Relaxed structures from a DFT study of MoBr2 adsorbed on Si-terminated hexagonal MoSi2(10-11)

They can include metastable forms and reference structures, such as a clean host or a free molecule. Learned potentials proposed many of the starting structures, and made any amorphous part.

A slab (Br2Mo19Si42), relaxed in rev-vdW-DF2 with the first 27 atoms held:
63
Lattice="10.3614 0 0 -1.1248 10.3002 0 0 0 22.5" pbc="T T F"
Si 4.466 0.665 6
Si 9.451 2.389 6.018
Si 7.545 4.098 6
Si 2.169 5.822 6.018
Si 0.262 7.532 6
Si 5.248 9.255 6.018
Si 1.502 1.751 6.596
Si 4.58 5.184 6.596
Si 7.659 8.617 6.596
Si 7.383 1.099 7.139
Mo 5.476 2.832 7.148
Si 0.1 4.532 7.139
Mo 8.555 6.265 7.148
Si 3.179 7.965 7.139
Mo 1.273 9.699 7.148
Mo 9.818 0.487 7.717
Mo 2.536 3.92 7.717
Mo 5.614 7.354 7.717
Si 3.408 1.566 8.296
Mo 8.417 3.292 8.287
Si 6.487 4.999 8.296
Mo 1.134 6.726 8.287
Si -0.796 8.433 8.296
Mo 4.213 10.159 8.287
Si 0.491 2.657 8.839
Si 3.57 6.09 8.839
Si 6.649 9.524 8.839
Si 1.396 0.374 9.371
Si 6.357 2.125 9.416
Si 4.463 3.805 9.378
Si 9.443 5.521 9.425
Si 7.554 7.235 9.369
Si 2.168 8.976 9.434
Si 8.756 1.475 10.072
Si 1.496 4.906 10.077
Si 4.546 8.348 10.104
Mo 2.355 2.552 10.456
Mo 5.419 5.999 10.477
Si 0.102 7.694 10.54
Mo 8.485 9.416 10.531
Si 4.272 0.808 10.624
Si 7.366 4.263 10.605
Mo 6.691 0.21 11.07
Mo 9.803 3.604 11.19
Mo 2.522 7.03 11.189
Mo 5.26 3.065 11.619
Mo 8.36 6.461 11.596
Mo 1.06 9.931 11.619
Si 0.294 1.241 11.816
Si 3.405 4.709 11.838
Si 6.507 8.148 11.82
Si 7.664 2.368 12.243
Si 0.402 5.829 12.224
Si 3.456 9.241 12.363
Si 3.243 1.728 12.821
Si 1.481 3.381 12.806
Si 6.294 5.17 12.814
Si -0.791 8.475 12.758
Si 8.511 0.014 12.872
Si 4.567 6.955 12.854
Mo 5.465 9.156 13.914
Br 5.659 0.851 15.007
Br 6.545 7.895 15.694

A slab (Br2Mo19Si42), relaxed in rev-vdW-DF2 with the first 27 atoms held:
63
Lattice="10.3614 0 0 -1.1248 10.3002 0 0 0 22.5" pbc="T T F"
Si 4.466 0.665 6
Si 9.451 2.389 6.018
Si 7.545 4.098 6
Si 2.169 5.822 6.018
Si 0.262 7.532 6
Si 5.248 9.255 6.018
Si 1.502 1.751 6.596
Si 4.58 5.184 6.596
Si 7.659 8.617 6.596
Si 7.383 1.099 7.139
Mo 5.476 2.832 7.148
Si 0.1 4.532 7.139
Mo 8.555 6.265 7.148
Si 3.179 7.965 7.139
Mo 1.273 9.699 7.148
Mo 9.818 0.487 7.717
Mo 2.536 3.92 7.717
Mo 5.614 7.354 7.717
Si 3.408 1.566 8.296
Mo 8.417 3.292 8.287
Si 6.487 4.999 8.296
Mo 1.134 6.726 8.287
Si -0.796 8.433 8.296
Mo 4.213 10.159 8.287
Si 0.491 2.657 8.839
Si 3.57 6.09 8.839
Si 6.649 9.524 8.839
Si 1.38 0.369 9.37
Si 6.37 2.103 9.385
Si 4.466 3.816 9.376
Si 9.463 5.503 9.403
Si 7.553 7.222 9.398
Si 2.157 8.963 9.412
Si 8.775 1.471 10.062
Si 1.51 4.905 10.075
Si 4.532 8.328 10.065
Si 4.23 0.799 10.537
Mo 2.341 2.549 10.482
Si 7.367 4.234 10.547
Si 0.116 7.652 10.503
Mo 5.482 5.996 10.555
Mo 8.483 9.38 10.557
Mo 6.649 0.246 11.108
Mo 9.789 3.622 11.168
Mo 2.54 7.047 11.21
Mo 5.235 2.963 11.578
Mo 1.063 9.886 11.6
Mo 8.371 6.448 11.685
Si 6.438 8.247 11.664
Si 0.362 1.271 11.891
Si 3.339 4.639 11.857
Si 0.423 5.785 12.247
Si 7.672 2.428 12.255
Si 3.452 9.341 12.258
Si 8.641 0.201 12.683
Si -0.649 8.364 12.719
Si 3.185 1.693 12.817
Si 1.488 3.433 12.89
Si 6.086 4.71 12.927
Si 4.388 6.97 12.9
Mo 6.666 6.824 13.659
Br 7.339 9.418 14.757
Br 7.503 6.18 15.894

A slab (Br2Mo19Si42), relaxed in rev-vdW-DF2 with the first 27 atoms held:
63
Lattice="10.3614 0 0 -1.1248 10.3002 0 0 0 22.5" pbc="T T F"
Si 4.466 0.665 6
Si 9.451 2.389 6.018
Si 7.545 4.098 6
Si 2.169 5.822 6.018
Si 0.262 7.532 6
Si 5.248 9.255 6.018
Si 1.502 1.751 6.596
Si 4.58 5.184 6.596
Si 7.659 8.617 6.596
Si 7.383 1.099 7.139
Mo 5.476 2.832 7.148
Si 0.1 4.532 7.139
Mo 8.555 6.265 7.148
Si 3.179 7.965 7.139
Mo 1.273 9.699 7.148
Mo 9.818 0.487 7.717
Mo 2.536 3.92 7.717
Mo 5.614 7.354 7.717
Si 3.408 1.566 8.296
Mo 8.417 3.292 8.287
Si 6.487 4.999 8.296
Mo 1.134 6.726 8.287
Si -0.796 8.433 8.296
Mo 4.213 10.159 8.287
Si 0.491 2.657 8.839
Si 3.57 6.09 8.839
Si 6.649 9.524 8.839
Si 1.399 0.373 9.372
Si 6.372 2.094 9.424
Si 4.472 3.786 9.39
Si 9.43 5.53 9.416
Si 7.548 7.24 9.36
Si 2.177 8.96 9.395
Si 8.783 1.462 10.033
Si 1.462 4.904 10.078
Si 4.579 8.338 10.071
Mo 5.419 5.962 10.485
Si 0.053 7.659 10.535
Mo 8.507 9.418 10.48
Si 4.278 0.818 10.611
Mo 2.401 2.562 10.566
Si 7.359 4.267 10.615
Mo 9.793 3.612 11.145
Mo 2.493 7.091 11.147
Mo 6.723 0.174 11.155
Mo 8.332 6.486 11.592
Mo 1.028 9.812 11.579
Mo 5.342 3.034 11.737
Si 3.389 4.784 11.687
Si 0.239 1.227 11.838
Si 6.488 8.142 11.846
Si 7.788 2.365 12.201
Si 3.474 9.249 12.219
Si 0.351 5.936 12.274
Si 6.338 5.265 12.84
Si 4.537 6.888 12.836
Si 9.347 8.547 12.804
Si 8.79 0.015 12.888
Si 1.139 3.584 12.901
Si 2.678 1.326 12.985
Mo 3.38 3.437 13.687
Br 5.631 2.153 14.31
Br 3.268 4.412 15.923

A slab (Br2Mo19Si42), relaxed in rev-vdW-DF2 with the first 27 atoms held:
63
Lattice="10.3614 0 0 -1.1248 10.3002 0 0 0 22.5" pbc="T T F"
Si 4.466 0.665 6
Si 9.451 2.389 6.018
Si 7.545 4.098 6
Si 2.169 5.822 6.018
Si 0.262 7.532 6
Si 5.248 9.255 6.018
Si 1.502 1.751 6.596
Si 4.58 5.184 6.596
Si 7.659 8.617 6.596
Si 7.383 1.099 7.139
Mo 5.476 2.832 7.148
Si 0.1 4.532 7.139
Mo 8.555 6.265 7.148
Si 3.179 7.965 7.139
Mo 1.273 9.699 7.148
Mo 9.818 0.487 7.717
Mo 2.536 3.92 7.717
Mo 5.614 7.354 7.717
Si 3.408 1.566 8.296
Mo 8.417 3.292 8.287
Si 6.487 4.999 8.296
Mo 1.134 6.726 8.287
Si -0.796 8.433 8.296
Mo 4.213 10.159 8.287
Si 0.491 2.657 8.839
Si 3.57 6.09 8.839
Si 6.649 9.524 8.839
Si 1.384 0.369 9.389
Si 6.37 2.114 9.433
Si 4.459 3.808 9.37
Si 9.414 5.514 9.422
Si 7.548 7.244 9.382
Si 2.18 8.977 9.403
Si 8.788 1.481 10.082
Si 1.473 4.903 10.1
Si 4.576 8.329 10.051
Mo 2.325 2.549 10.504
Mo 5.434 5.985 10.462
Si 0.105 7.67 10.505
Si 4.292 0.834 10.563
Si 7.354 4.254 10.606
Mo 8.499 9.409 10.551
Mo 6.706 0.169 11.139
Mo 2.52 7.053 11.15
Mo 9.759 3.6 11.316
Mo 5.237 3.075 11.602
Mo 8.339 6.494 11.635
Mo 1.129 9.847 11.591
Si 3.347 4.705 11.844
Si 6.434 8.118 11.804
Si 0.519 1.211 11.994
Si 3.525 9.25 12.208
Si 0.4 5.883 12.253
Si 7.479 2.419 12.405
Si 8.713 0.335 12.72
Si -0.726 8.45 12.713
Si 3.34 1.629 12.805
Si 6.283 5.192 12.821
Si 4.527 6.842 12.823
Si 1.635 3.355 12.959
Mo 9.61 2.63 13.588
Br 7.806 9.727 14.852
Br 9.335 3.853 15.683

A slab (Br2Mo19Si42), relaxed in rev-vdW-DF2 with the first 27 atoms held:
63
Lattice="10.3614 0 0 -1.1248 10.3002 0 0 0 22.5" pbc="T T F"
Si 4.466 0.665 6
Si 9.451 2.389 6.018
Si 7.545 4.098 6
Si 2.169 5.822 6.018
Si 0.262 7.532 6
Si 5.248 9.255 6.018
Si 1.502 1.751 6.596
Si 4.58 5.184 6.596
Si 7.659 8.617 6.596
Si 7.383 1.099 7.139
Mo 5.476 2.832 7.148
Si 0.1 4.532 7.139
Mo 8.555 6.265 7.148
Si 3.179 7.965 7.139
Mo 1.273 9.699 7.148
Mo 9.818 0.487 7.717
Mo 2.536 3.92 7.717
Mo 5.614 7.354 7.717
Si 3.408 1.566 8.296
Mo 8.417 3.292 8.287
Si 6.487 4.999 8.296
Mo 1.134 6.726 8.287
Si -0.796 8.433 8.296
Mo 4.213 10.159 8.287
Si 0.491 2.657 8.839
Si 3.57 6.09 8.839
Si 6.649 9.524 8.839
Si 1.416 0.342 9.357
Si 6.334 2.11 9.41
Si 4.453 3.803 9.38
Si 9.463 5.526 9.424
Si 7.553 7.216 9.356
Si 2.172 8.971 9.417
Si 8.688 1.467 10.01
Si 4.557 8.339 10.033
Si 1.488 4.922 10.114
Mo 5.434 5.99 10.482
Mo 8.516 9.383 10.515
Si 4.286 0.815 10.586
Mo 2.305 2.52 10.578
Si 7.371 4.238 10.572
Si 0.084 7.71 10.613
Mo 6.717 0.186 11.124
Mo 2.517 7.074 11.126
Mo 9.797 3.602 11.2
Si 0.226 1.166 11.457
Mo 5.291 3.032 11.6
Mo 8.307 6.454 11.604
Mo 1.161 9.924 11.65
Si 3.473 4.737 11.836
Si 6.326 8.111 11.806
Si 3.529 9.255 12.221
Si 7.676 2.414 12.263
Si 0.351 5.921 12.269
Si 8.691 0.134 12.832
Si 6.279 5.138 12.827
Si 3.438 1.763 12.883
Si 1.515 3.919 12.92
Si 4.518 6.867 12.89
Si 8.584 8.373 13.037
Mo 1.091 1.726 13.552
Br 0.343 9.137 14.088
Br 0.238 1.959 15.838
